Relaxed surfaces of CdPb3Ru4O14 (C2)

Miller indices refer to the conventional cell with roughly a = 12.7 Å, b = 7.3 Å, c = 7.5 Å, beta = 126.5°. A slab's termination, or an adsorbate's site, needn't be the most stable one. Unless it was free, the lattice is the bulk crystal's, which may come from another functional.

A (20-1) slab (4 Cd, 56 O, 12 Pb and 16 Ru atoms), relaxed in r2SCAN with the first 36 atoms held:
88
Lattice="7.2184 0 0 0 12.6191 0 0 0 25.1323" pbc="T T F"
O 0.013 5.789 10.927
O 3.622 12.098 10.927
O 5.766 0.921 11.02
O 2.156 7.231 11.02
O 1.436 0.895 11.103
O 5.045 7.205 11.103
Ru 0.034 2.172 11.392
Pb 3.595 2.172 11.392
Ru 1.826 5.326 11.402
Ru 5.435 5.327 11.381
Ru 3.643 8.481 11.392
Pb 7.204 8.481 11.392
Ru 1.826 11.637 11.381
Ru 5.435 11.636 11.402
O 1.436 3.448 11.68
O 5.045 9.758 11.68
O 5.766 3.423 11.763
O 2.156 9.732 11.763
O 3.622 4.865 11.856
O 0.013 11.174 11.856
O 7.208 1.831 13.317
O 5.761 5.606 13.319
O 1.481 5.666 13.276
O 3.599 8.141 13.317
O 2.152 11.916 13.319
O 5.09 11.976 13.276
O 3.646 1.744 13.613
O 0.037 8.053 13.613
Pb 5.488 3.233 14.297
Pb 1.878 9.543 14.297
Cd 0.067 0 14.425
Ru 3.674 0 14.425
Ru 0.064 6.31 14.425
Cd 3.676 6.31 14.425
Pb 1.878 3.076 14.552
Pb 5.488 9.386 14.552
O 5.12 3.58 7.341
O 1.511 9.89 7.341
O 2.244 3.58 7.418
O 3.665 5.844 7.383
O 5.853 9.89 7.418
O 0.056 12.154 7.383
O 0.082 6.268 7.688
O 3.691 12.578 7.688
Ru 3.717 4.189 8.196
Ru 0.108 10.498 8.196
Pb 1.888 1.067 8.266
Pb 5.497 7.377 8.265
Pb 5.529 0.95 8.451
Cd 0.082 4.36 8.508
Pb 1.92 7.259 8.451
Cd 3.691 10.67 8.508
O 3.713 2.43 9.169
O 0.104 8.74 9.169
O 0.009 2.527 9.527
O 5.054 5.007 9.515
O 2.226 5.055 9.522
O 3.618 8.836 9.527
O 1.445 11.317 9.515
O 5.835 11.365 9.522
O 5.225 0.7 15.492
O 2.121 0.799 15.516
O 3.618 4.475 15.534
O 0.012 4.643 15.474
O 1.616 7.009 15.492
O 5.731 7.109 15.516
O 0.008 10.784 15.534
O 3.621 10.952 15.474
O 7.214 1.515 17.244
O 3.605 7.824 17.244
Ru 5.384 0.998 17.341
O 2.168 2.921 17.284
O 4.96 2.868 17.338
Ru 1.775 7.307 17.341
O 1.351 9.178 17.338
O 5.777 9.23 17.284
Ru 1.825 0.982 17.373
Ru 3.622 4.227 17.387
Ru 5.434 7.291 17.373
Ru 0.013 10.537 17.387
Pb 0.039 4.276 17.684
Pb 3.648 10.585 17.684
O 3.603 0.506 17.802
O 2.205 5.474 17.827
O 4.962 5.494 17.838
O 7.212 6.816 17.802
O 1.353 11.804 17.839
O 5.814 11.783 17.827

A (20-1) slab (4 Cd, 56 O, 12 Pb and 16 Ru atoms, net moment 1.1 μB), relaxed in r2SCAN with the first 40 atoms held:
88
Lattice="7.2184 0 0 0 12.6191 0 0 0 26.5929" pbc="T T F"
O 1.436 0.895 11.103
O 5.045 7.205 11.103
Ru 0.034 2.172 11.392
Pb 3.595 2.172 11.392
Ru 1.826 5.326 11.402
Ru 5.435 5.327 11.381
Ru 3.643 8.481 11.392
Pb 7.204 8.481 11.392
Ru 1.826 11.637 11.381
Ru 5.435 11.636 11.402
O 1.436 3.448 11.68
O 5.045 9.758 11.68
O 5.766 3.423 11.763
O 2.156 9.732 11.763
O 3.622 4.865 11.856
O 0.013 11.174 11.856
O 7.208 1.831 13.317
O 5.761 5.606 13.319
O 1.481 5.666 13.276
O 3.599 8.141 13.317
O 2.152 11.916 13.319
O 5.09 11.976 13.276
O 3.646 1.744 13.613
O 0.037 8.053 13.613
Pb 5.488 3.233 14.297
Pb 1.878 9.543 14.297
Cd 0.067 0 14.425
Ru 3.674 0 14.425
Ru 0.064 6.31 14.425
Cd 3.676 6.31 14.425
Pb 1.878 3.076 14.552
Pb 5.488 9.386 14.552
O 0.037 4.566 15.236
O 3.646 10.876 15.236
O 2.152 0.704 15.53
O 3.599 4.478 15.532
O 5.761 7.013 15.53
O 7.208 10.788 15.532
O 5.09 0.644 15.573
O 1.481 6.953 15.573
O 0.362 11.623 7.083
O 2.276 3.637 7.264
O 5.305 3.716 7.353
O 3.698 6.082 7.473
O 5.347 9.919 7.569
Pb 5.539 1.562 8.132
Pb 1.843 1.553 8.155
Ru 3.723 4.353 8.222
Pb 5.369 7.673 8.281
Ru 6.95 10.687 8.354
Pb 1.955 7.182 8.548
Cd 7.191 4.53 8.65
Cd 3.576 10.763 8.756
O 0.206 9.026 8.875
O 3.713 2.461 9.089
O 0.06 2.452 9.341
O 2.116 5.008 9.437
O 3.599 8.627 9.364
O 5.681 11.517 9.436
O 5.124 5.003 9.523
O 1.528 11.297 9.454
O 0.02 5.786 10.86
O 3.624 12.094 10.898
O 2.161 7.223 10.987
O 5.771 0.942 11.054
O 0.002 1.547 16.778
O 2.168 2.922 16.989
O 5.764 9.211 17.017
O 5.13 2.907 17.165
O 3.635 7.809 17.153
O 1.563 9.24 17.16
Ru 5.412 0.982 17.321
Ru 5.472 7.305 17.34
Ru 1.791 7.289 17.351
Ru 1.801 1.071 17.515
Ru 3.659 4.178 17.529
Ru 0.094 10.505 17.509
Pb 0.042 4.089 17.563
Pb 3.626 10.57 17.558
O 1.506 11.752 17.606
O 5.065 5.47 17.722
O 2.225 5.524 17.79
O 0.016 6.971 17.83
O 5.919 11.896 17.818
O 3.641 0.636 17.852
O 1.254 1.457 19.082
O 3.495 3.661 19.135
O 7.079 9.954 19.1

A (110) slab (4 Cd, 56 O, 12 Pb and 16 Ru atoms, net moment 2.7 μB), relaxed in r2SCAN with the first 38 atoms held:
88
Lattice="7.461 0 0 -0.1141 12.5448 0 0 0 26.2274" pbc="T T F"
O 5.38 3.553 11.073
O 4.042 6.082 11.089
O 1.593 9.826 11.073
O 0.255 12.355 11.089
Ru 1.788 1.085 11.581
Pb 5.66 1.051 11.621
Ru 3.616 4.218 11.594
Cd 7.347 4.199 11.621
Pb 1.872 7.323 11.621
Ru 5.462 7.357 11.581
Cd 3.559 10.472 11.621
Ru 7.29 10.491 11.594
O 3.108 2.425 12.048
O 1.853 4.934 12.044
O 6.781 8.697 12.048
O 5.526 11.206 12.044
O 0.375 2.005 12.628
O 4.048 8.278 12.628
O 2.426 0.142 13.114
O 6.1 6.414 13.114
O 4.125 4.397 13.435
O 0.338 10.67 13.435
O 5.672 1.367 14.005
O 6.858 3.993 14.026
O 1.884 7.639 14.005
O 3.07 10.266 14.026
Pb 3.616 2.169 14.507
Ru 5.445 5.289 14.539
Pb 7.29 8.442 14.507
Ru 1.657 11.562 14.539
Ru 7.347 2.124 14.572
Pb 1.573 5.263 14.585
Ru 3.559 8.396 14.572
Pb 5.247 11.535 14.585
O 0.445 0.334 15.044
O 4.118 6.606 15.044
O 1.561 2.913 15.093
O 5.234 9.185 15.093
O 5.053 9.543 7.204
O 2.26 4.368 7.31
O 6.408 5.778 7.539
O 0.297 2.362 7.601
O 2.616 11.845 7.605
O 3.021 1.804 8.324
Pb 0.292 0.272 8.497
Pb 5.838 3.266 8.472
Pb 3.628 5.925 8.462
Ru 1.777 3.18 8.561
O 7.012 8.232 8.603
O 5.435 0.781 8.664
Ru 3.744 0.056 8.795
Ru 7.398 6.333 8.831
Ru 5.523 9.441 8.81
Pb 1.594 9.481 8.755
O 1.685 6.994 8.852
O 0.38 4.392 9.292
O 4.176 10.783 9.389
O 6.876 10.486 9.58
O 3.135 4.107 9.7
O 4.676 8.347 10.023
O 1.032 1.983 10.051
O 3.127 0.067 10.541
O 6.769 6.301 10.555
O 6.907 6.19 15.558
O 3.043 12.489 15.623
O 0.922 10.264 15.735
O 4.814 4.217 15.938
O 6.758 2.222 16.39
O 2.936 8.554 16.425
O 3.93 1.962 16.912
O 0.149 8.197 17.092
O 1.56 5.647 17.191
Cd 3.666 6.152 17.32
Ru 3.447 0.1 17.439
Ru 7.174 6.271 17.407
Ru 1.5 9.655 17.363
Ru 5.37 3.192 17.569
Pb 5.48 9.34 17.601
Pb 1.869 3.23 17.706
O 5.026 12.109 17.69
Cd 7.24 0.34 17.806
O 6.706 4.554 17.917
O 2.848 10.804 17.856
O 5.508 7.004 17.977
O 0.129 10.635 18.188
O 2.013 0.761 18.301
O 3.945 4.109 18.411
O 6.02 2.078 18.817

A (010) slab (4 Cd, 56 O, 12 Pb and 16 Ru atoms, net moment 1 μB), relaxed in r2SCAN with the first 36 atoms held:
88
Lattice="7.461 0 0 -0.1141 10.2599 0 0 0 28.8569" pbc="T T F"
O 6.972 1.215 11.535
O 6.978 3.896 11.54
O 0.369 6.364 11.54
O 0.375 9.044 11.535
Pb 3.731 0 12.978
O 1.675 0.945 13.029
O 4.92 2.46 13.005
O 1.707 4.286 12.982
Ru -0.057 5.13 13.026
O 5.64 5.974 12.982
O 2.426 7.8 13.005
O 5.672 9.315 13.029
Ru 0 0 13.057
Cd 3.673 5.13 13.059
O 6.895 3.924 14.428
O 0.452 6.336 14.428
O 6.902 1.192 14.473
O 0.445 9.068 14.473
Ru 5.576 2.559 14.818
Ru 1.771 7.701 14.818
Pb 1.986 2.555 14.871
Pb 5.361 7.705 14.871
O 4.156 1.234 15.149
O 4.162 3.914 15.144
O 3.184 6.345 15.144
O 3.19 9.026 15.149
Ru 3.731 0 16.635
O 1.967 0.844 16.591
O 6.214 2.67 16.614
O 1.999 4.185 16.639
Pb -0.057 5.13 16.587
O 5.348 6.075 16.639
O 1.133 7.59 16.614
O 5.38 9.416 16.591
Cd 0 0 16.668
Ru 3.673 5.13 16.666
O 6.115 3.223 6.436
O 0.319 7.583 6.858
Pb 2.248 2.431 7.544
Pb 5.261 7.753 7.491
O 7.025 0.953 7.65
O 4.28 1.103 7.748
Ru 1.81 7.567 7.746
Ru 5.751 2.228 7.767
O 2.834 6.084 7.796
O 3.037 8.928 7.891
O 4.17 3.687 8.115
O 5.185 6.14 9.112
O 5.372 9.226 9.224
O 2.068 0.877 9.254
O 1.935 3.959 9.308
O 6.394 2.795 9.404
Ru 3.611 4.991 9.353
O 0.953 7.862 9.413
Ru 3.637 10.189 9.383
Pb 7.363 5.147 9.499
Cd -0.049 10.173 9.579
O 2.944 6.295 10.645
O 4.327 1.141 10.777
O 3.118 9.073 10.841
O 4.257 3.989 10.886
Ru 5.551 2.571 11.218
Ru 1.798 7.692 11.198
Pb 5.653 7.682 11.238
Pb 1.677 2.569 11.25
O 4.212 1.149 18.139
O 4.198 3.909 18.077
O 3.148 6.344 18.102
O 3.125 9.104 18.123
Ru 5.509 2.534 18.507
Pb 1.925 2.672 18.545
Ru 1.829 7.715 18.501
Pb 5.418 7.552 18.565
O 6.924 1.118 18.67
O 0.398 9.13 18.652
O 7.055 3.75 18.942
O 0.313 6.492 18.958
O 1.791 4.361 20.063
O 5.589 5.853 20.069
Ru 7.308 10.234 20.063
O 4.882 2.518 20.199
Cd 3.72 5.034 20.177
Ru -0.04 5.112 20.169
O 2.447 7.868 20.202
Pb 3.547 10.175 20.235
O 1.347 0.712 20.828
O 5.908 9.436 20.75
O -0.039 5.104 21.833

A (001) slab (4 Cd, 56 O, 12 Pb and 16 Ru atoms), relaxed in r2SCAN with the first 38 atoms held:
88
Lattice="7.2184 0 0 0 12.7533 0 0 0 26.4578" pbc="T T F"
O 5.09 5.723 11.078
O 1.481 12.099 11.078
Ru 1.826 1.234 11.333
Ru 5.435 1.253 11.34
Cd 0.067 4.432 11.337
Ru 3.674 4.432 11.337
Ru 1.826 7.63 11.34
Ru 5.435 7.61 11.333
Ru 0.064 10.808 11.337
Cd 3.676 10.808 11.337
O 5.09 3.141 11.595
O 1.481 9.517 11.595
O 2.152 3.163 11.665
O 5.761 9.54 11.665
O 0.013 1.543 11.919
O 3.622 7.92 11.919
O 5.045 0.939 13.212
O 3.646 4.666 13.245
O 1.436 7.315 13.212
O 0.037 11.043 13.245
O 2.156 1.01 13.262
O 5.766 7.387 13.262
O 7.208 4.921 13.42
O 3.599 11.298 13.42
Pb 1.878 3.362 14.224
Pb 5.488 9.739 14.224
Ru 3.643 0.271 14.338
Pb 7.204 0.271 14.338
Ru 0.034 6.647 14.338
Pb 3.595 6.647 14.338
Pb 5.488 3.556 14.452
Pb 1.878 9.933 14.452
O 3.599 1.997 15.255
O 7.208 8.374 15.255
O 0.037 2.252 15.43
O 5.766 5.908 15.413
O 3.646 8.629 15.43
O 2.156 12.285 15.413
O 7.191 0.765 7.356
O 1.403 3.146 7.352
O 5.736 3.108 7.395
O 3.582 7.142 7.356
O 2.127 9.485 7.395
O 5.012 9.523 7.352
Ru 0.081 2.295 8.239
Ru 3.69 8.672 8.239
Pb 3.78 2.06 8.332
Pb 5.487 5.195 8.301
Pb 0.171 8.436 8.332
Pb 1.877 11.571 8.301
Pb 1.89 5.349 8.534
Pb 5.499 11.725 8.534
O 0.021 4.145 9.292
O 3.67 4.107 9.299
O 0.061 10.483 9.299
O 3.63 10.522 9.292
O 1.417 1.592 9.5
O 5.812 1.575 9.471
O 2.202 7.951 9.471
O 5.027 7.969 9.5
O 3.636 0.931 10.755
O 0.027 7.308 10.755
O 2.182 5.685 10.938
O 5.792 12.062 10.938
O 1.486 5.922 15.387
O 5.096 12.299 15.387
O 3.617 5.495 16.736
O 0.008 11.872 16.736
O 1.633 3.741 17.128
O 5.581 3.734 17.101
O 1.972 10.111 17.101
O 5.242 10.118 17.128
Ru 1.77 5.652 17.2
Ru 5.45 5.71 17.245
Ru 5.379 12.029 17.2
Ru 1.841 12.087 17.245
Cd 3.587 2.363 17.387
Ru 7.166 2.449 17.446
Cd 7.196 8.74 17.387
Ru 3.557 8.826 17.446
O 5.671 1.202 17.589
O 2.062 7.579 17.589
O 1.531 1.169 17.655
O 5.141 7.546 17.655
O 0.016 5.887 17.81
O 3.625 12.264 17.81
O 0.061 2.932 19.06
O 3.67 9.309 19.06

A (11-1) slab (4 Cd, 56 O, 12 Pb and 16 Ru atoms, net moment 2.7 μB), relaxed in r2SCAN with the first 30 atoms held:
88
Lattice="10.2605 0 0 0.083 10.381 0 0 0 24.7954" pbc="T T F"
Ru 5.047 2.191 11.027
Ru 10.178 2.212 11.049
Ru 2.497 4.771 11.024
Pb 7.645 4.921 10.952
Ru 5.089 7.403 11.049
Ru 10.219 7.381 11.027
Ru 7.669 9.962 11.024
Pb 2.556 10.112 10.952
O 3.847 3.541 11.672
O 1.115 3.589 11.687
O 9.019 8.732 11.672
O 6.287 8.78 11.687
O 4.184 0.899 12.215
O 0.844 0.982 12.201
O 9.356 6.09 12.215
O 6.015 6.172 12.201
O 6.247 2.791 12.398
O 8.98 2.805 12.446
O 1.159 7.981 12.398
O 3.891 7.995 12.446
O 7.69 0.37 12.759
O 2.601 5.561 12.759
Ru 7.597 2.103 13.606
Pb 5.047 4.667 13.586
Cd 10.178 4.723 13.644
Ru 2.509 7.293 13.606
Cd 5.089 9.914 13.644
Pb 10.219 9.857 13.586
Pb 2.45 2.026 13.753
Pb 7.621 7.216 13.753
O 1.919 1.745 7.225
O 6.14 7.788 7.305
O 9.032 7.991 7.359
O 4.111 3.373 7.643
O 7.599 5.454 7.837
Pb 9.944 5.062 8.282
Ru 7.602 7.31 8.297
Pb 5.463 9.778 8.255
Ru 2.743 2.516 8.503
Cd 5.332 4.997 8.469
Cd 9.752 9.68 8.631
Pb 7.603 2.127 8.71
Pb 2.544 7.218 8.711
O 2.149 4.097 9.182
O 7.525 9.181 9.191
O 3.803 1.452 9.585
O 1.16 1.581 9.716
O 9.224 3.421 9.709
O 6.268 6.643 9.707
O 9.007 6.628 9.675
O 0.956 8.568 9.727
O 4.186 8.592 9.693
O 6.041 3.354 9.787
O 6.28 0.827 10.248
O 8.94 0.806 10.217
O 3.848 6.003 10.245
O 1.201 6.064 10.264
O 7.568 3.908 14.25
O 2.428 9.132 14.253
O 6.175 1.351 14.806
O 1.102 6.608 14.821
O 8.843 1.334 14.935
O 3.822 6.488 14.897
O 0.93 3.462 15.008
O 6.047 8.52 15.053
O 6.313 5.899 15.241
O 3.788 0.679 15.295
O 1.139 0.778 15.343
O 8.962 5.871 15.322
O 3.805 3.291 15.561
O 8.904 8.454 15.649
Ru 7.646 4.539 16.005
Ru 5.063 7.288 16.012
Ru 2.5 9.763 16.01
Ru 5.025 2.045 16.105
Ru 10.208 7.256 16.131
Ru 10.263 2.094 16.313
O 3.842 8.646 16.54
O 6.282 3.432 16.563
O 1.125 8.699 16.574
Pb 7.862 10.333 16.584
O 8.999 3.473 16.674
Pb 2.118 4.515 16.651
O 9.621 0.814 17.438
O 1.323 2.59 17.462
O 4.993 1.308 17.631
O 10.257 6.445 17.624
O 5.411 6.747 17.575

A (111) slab (6 Cd, 84 O, 18 Pb and 24 Ru atoms), relaxed in r2SCAN with the first 48 atoms held:
132
Lattice="10.3814 0 0 -0.425 14.6483 0 0 0 25.4297" pbc="T T F"
O 6.56 5.542 10.844
O 6.348 12.866 10.844
O 9.154 5.045 10.952
O 8.942 12.369 10.952
O 9.607 2.401 11.803
O 9.394 9.725 11.803
O 1.235 4.063 11.93
O 1.022 11.387 11.93
O 1.339 6.863 12.053
O 1.126 14.187 12.053
O 8.452 7.233 12.211
O 8.239 14.557 12.211
Ru 7.875 1.727 12.326
Ru 2.576 5.374 12.332
Ru 7.745 5.358 12.348
Ru 7.663 9.051 12.326
Ru 2.363 12.698 12.332
Ru 7.532 12.682 12.348
Pb 2.761 1.61 12.418
Pb 2.549 8.934 12.418
O 7.162 3.519 12.482
O 6.949 10.844 12.482
O 3.874 3.93 12.567
O 3.661 11.255 12.567
O 3.915 6.789 12.672
O 3.703 14.113 12.672
O 6.168 1.045 12.84
O 5.955 8.369 12.84
O 6.358 5.744 13.639
O 6.146 13.068 13.639
O 8.968 5.203 13.824
O 8.755 12.527 13.824
O 8.665 1.781 14.13
Pb 0.1 3.548 14.125
O 1.966 5.247 14.147
Pb -0.175 7.246 14.104
Ru 5.165 7.183 14.143
O 8.453 9.105 14.13
Pb -0.113 10.872 14.125
O 1.754 12.571 14.147
Ru 4.953 14.507 14.143
Pb -0.388 14.57 14.104
Cd 5.234 3.506 14.166
Cd 5.021 10.83 14.166
O 1.541 1.839 14.477
O 1.329 9.163 14.477
O 4.135 1.342 14.586
O 3.923 8.666 14.586
O 2.093 1.877 7.141
O 1.881 9.201 7.141
O 3.021 5.71 7.333
O 2.808 13.034 7.333
O 7.212 2.403 7.58
O 7 9.727 7.579
O 9.145 0.161 8.735
O 6.379 7.26 8.66
O 8.933 7.485 8.735
O 6.167 14.584 8.66
Ru 7.785 1.39 8.809
Ru 2.374 1.686 8.762
Ru 2.402 5.348 8.834
Pb 7.893 5.338 8.813
Ru 7.573 8.714 8.809
Ru 2.161 9.01 8.762
Ru 2.189 12.672 8.834
Pb 7.68 12.663 8.813
O 1.647 7.197 9.021
O 1.434 14.521 9.021
O 2.99 3.557 9.089
O 2.778 10.881 9.089
O 9.126 2.99 9.174
O 0.683 4.859 9.207
O 8.914 10.314 9.174
O 0.47 12.184 9.207
O 3.975 1.405 9.589
O 3.762 8.729 9.589
O 1.071 1.929 10.073
O 0.859 9.253 10.073
O 3.462 5.596 10.422
O 3.25 12.92 10.421
O 7.092 1.673 10.487
Ru -0.055 3.511 10.479
Pb 4.964 3.649 10.507
Cd -0.121 7.109 10.475
O 6.88 8.997 10.487
Ru -0.267 10.835 10.479
Pb 4.752 10.973 10.507
Cd -0.334 14.433 10.474
Pb 5.185 7.313 10.66
Pb 4.972 14.637 10.66
O 6.582 0.291 15.648
O 4.442 6.023 15.555
O 6.369 7.615 15.648
O 4.229 13.347 15.555
Pb 7.67 5.392 15.724
Pb 7.457 12.716 15.724
O 6.607 3.186 15.756
O 6.394 10.51 15.756
O 3.496 3.503 15.913
O 3.283 10.828 15.913
Ru 2.75 1.633 15.97
Ru 2.692 5.311 16.009
Ru 2.537 8.957 15.97
Ru 2.48 12.635 16.009
Ru 7.884 1.648 16.097
Ru 7.671 8.972 16.097
O 1.843 7.121 16.153
O 1.63 14.445 16.153
O 0.845 4.65 16.273
O 0.632 11.974 16.273
O 9.203 0.224 16.364
O 9.213 3.147 16.368
O 8.991 7.548 16.364
O 9.001 10.471 16.368
O 4.086 1.353 17.39
O 1.381 2.072 17.447
O 3.874 8.677 17.39
O 1.169 9.396 17.447
Pb 5.216 3.243 17.641
Ru 0.204 3.449 17.581
Cd 0.256 6.766 17.602
Pb 5.004 10.567 17.641
Ru -0.008 10.773 17.582
Cd 0.044 14.09 17.602
Pb 5.116 6.916 17.672
Pb 4.903 14.24 17.672
O 7.201 1.651 17.792
O 3.217 5.42 17.767
O 6.989 8.975 17.792
O 3.005 12.744 17.767
O -0.039 4.775 18.729
O -0.251 12.099 18.729

A (31-1) slab (6 Cd, 84 O, 18 Pb and 24 Ru atoms), relaxed in r2SCAN with the first 46 atoms held:
132
Lattice="10.3814 0 0 0.261 14.5355 0 0 0 26.208" pbc="T T F"
O 9.36 5.853 10.939
O 9.49 13.121 10.939
O 9.689 1.359 11.674
O 9.819 8.627 11.674
O 1.421 6.832 11.973
O 1.552 14.1 11.973
O 1.623 4.039 12.207
O 1.754 11.307 12.207
Ru 7.957 1.889 12.343
O 8.747 3.692 12.268
Ru 8.088 9.157 12.343
O 8.878 10.96 12.268
Ru 2.808 5.545 12.373
Ru 8.02 5.529 12.357
Ru 2.938 12.813 12.373
Ru 8.15 12.797 12.357
O 7.28 0.077 12.464
Pb 2.843 1.982 12.458
O 4.031 7.023 12.512
O 7.41 7.345 12.464
Pb 2.974 9.25 12.458
O 4.161 14.291 12.512
O 4.217 4.153 12.702
O 4.348 11.421 12.702
O 6.25 2.411 13.019
O 6.38 9.679 13.019
O 6.679 5.142 13.673
O 6.81 12.409 13.673
O 9.318 5.78 13.798
O 9.449 13.048 13.798
Pb 0.119 3.687 14.128
Pb 0.25 10.955 14.128
Cd 0.166 0.116 14.205
Pb 5.413 0.075 14.164
O 8.746 1.795 14.162
Ru 5.46 3.727 14.19
O 2.225 5.7 14.21
Pb 5.544 7.342 14.164
Cd 0.297 7.384 14.205
O 8.877 9.062 14.162
Ru 5.59 10.995 14.19
O 2.355 12.968 14.21
O 1.633 1.641 14.534
O 1.764 8.909 14.534
O 4.21 2.26 14.6
O 4.34 9.528 14.6
O 2.712 1.89 7.075
O 2.842 9.158 7.075
O 7.013 0.962 7.732
O 7.142 8.229 7.733
O 9.059 3.265 8.435
O 9.189 10.533 8.435
O 6.536 3.515 8.627
O 6.666 10.782 8.627
Ru 2.705 1.81 8.747
Pb 7.92 5.377 8.702
Ru 2.835 9.078 8.747
Pb 8.051 12.645 8.702
Ru 7.748 2.068 8.815
O 3.412 7.19 8.759
Ru 7.878 9.335 8.815
O 3.543 14.457 8.759
O 2.142 3.705 8.898
O 2.272 10.973 8.898
Ru 2.604 5.508 8.984
Ru 2.735 12.775 8.984
O 9.104 0.651 9.241
O 0.884 6.06 9.189
O 9.235 7.918 9.241
O 1.015 13.327 9.189
O 1.27 1.497 9.88
O 4.093 2.071 9.935
O 1.401 8.765 9.88
O 4.223 9.339 9.935
Pb 0.144 3.655 10.446
Pb 0.274 10.923 10.446
Ru 10.38 0.07 10.466
O 3.649 5.328 10.53
Pb 5.286 7.211 10.479
Ru 10.511 7.337 10.466
O 3.779 12.595 10.53
Pb 5.416 14.479 10.479
O 7.079 2.003 10.56
O 7.21 9.271 10.56
Cd 5.388 3.661 10.695
Cd 5.518 10.929 10.695
O 6.848 5.261 10.821
O 6.978 12.529 10.821
O 4.707 5.113 15.205
O 4.837 12.381 15.205
O 6.668 3.345 15.652
O 6.799 10.613 15.652
O 3.666 0.094 15.939
O 3.797 7.362 15.939
O 6.728 0.527 16.024
Ru 2.827 1.893 16.036
Pb 8.138 5.59 16.012
O 6.859 7.795 16.025
Ru 2.957 9.161 16.036
Pb 8.269 12.858 16.012
Ru 7.997 2.018 16.147
Ru 3.076 5.545 16.056
Ru 8.127 9.285 16.147
Ru 3.206 12.813 16.056
O 2.25 3.734 16.205
O 2.38 11.002 16.204
O 9.36 3.45 16.266
O 9.491 10.718 16.266
O 9.362 0.573 16.415
O 9.493 7.841 16.415
O 1.407 5.92 17.079
O 1.537 13.188 17.079
O 1.423 1.388 17.172
O 1.553 8.656 17.172
O 4.1 2.106 17.505
Cd 5.471 3.746 17.54
O 4.231 9.374 17.505
Cd 5.601 11.014 17.54
O 4.078 5.397 17.682
O 4.208 12.665 17.682
Pb 5.248 0.254 17.85
O 7.354 2.353 17.834
Ru 0.29 7.247 17.752
Pb 5.378 7.522 17.85
O 7.484 9.621 17.834
Ru 0.42 14.515 17.752
Pb 0.51 3.81 17.91
O 9.482 5.758 17.894
Pb 0.641 11.078 17.909
O 9.612 13.026 17.894
O 0.186 0.47 19.35
O 0.316 7.737 19.35
